Relaxed crystal structures

Be2(BO3)Br (R-3c), relaxed in r2SCAN:
{"group": "R-3c", "cell": {"a": 4.438, "c": 33.022}, "sites": [["Be", "12c", 0, 0, 0.0698], ["B", "6a", 0, 0, 0.25], ["O", "18e", 0.309, 0, 0.25], ["Br", "6b", 0, 0, 0]]}

Ag3BO3 (R-3c), relaxed in r2SCAN:
{"group": "R-3c", "cell": {"a": 10.645, "c": 6.154}, "sites": [["Ag", "18d", 0.5, 0, 0], ["B", "6a", 0, 0, 0.25], ["O", "18e", 0.1287, 0, 0.25]]}

Cu3BO3 (R-3c), relaxed in r2SCAN:
{"group": "R-3c", "cell": {"a": 9.782, "c": 5.925}, "sites": [["Cu", "18d", 0.5, 0, 0], ["B", "6a", 0, 0, 0.25], ["O", "18e", 0.14, 0, 0.25]]}

Au3BO3 (R-3c), relaxed in r2SCAN:
{"group": "R-3c", "cell": {"a": 10.531, "c": 6.341}, "sites": [["Au", "18d", 0.5, 0, 0], ["B", "6a", 0, 0, 0.25], ["O", "18e", 0.1299, 0, 0.25]]}

KTa(BO3)2 (R-3c), relaxed in r2SCAN:
{"group": "R-3c", "cell": {"a": 5.063, "c": 33.975}, "sites": [["K", "6a", 0, 0, 0.25], ["Ta", "6b", 0, 0, 0], ["B", "12c", 0, 0, 0.3667], ["O", "36f", 0.2341, 0.3607, 0.0338]]}

KBeB2N3 (R-3c), relaxed in r2SCAN:
{"group": "R-3c", "cell": {"a": 4.526, "c": 31.875}, "sites": [["B", "12c", 0, 0, 0.085], ["Be", "6a", 0, 0, 0.25], ["N", "18e", 0.3561, 0, 0.25], ["K", "6b", 0, 0, 0]]}

KSb(BO3)2 (R-3c), relaxed in r2SCAN:
{"group": "R-3c", "cell": {"a": 4.886, "c": 36.484}, "sites": [["K", "6a", 0, 0, 0.25], ["Sb", "6b", 0, 0, 0], ["B", "12c", 0, 0, 0.363], ["O", "36f", 0.2797, 0.3626, 0.0315]]}

RbTa(BO3)2 (R-3c), relaxed in r2SCAN:
{"group": "R-3c", "cell": {"a": 5.138, "c": 34.565}, "sites": [["Rb", "6a", 0, 0, 0.25], ["Ta", "6b", 0, 0, 0], ["B", "12c", 0, 0, 0.366], ["O", "36f", 0.1901, 0.3595, 0.0333]]}

TlTa(BO3)2 (R-3c), relaxed in r2SCAN:
{"group": "R-3c", "cell": {"a": 5.111, "c": 34.894}, "sites": [["Tl", "6a", 0, 0, 0.25], ["Ta", "6b", 0, 0, 0], ["B", "12c", 0, 0, 0.3657], ["O", "36f", 0.216, 0.3602, 0.0329]]}
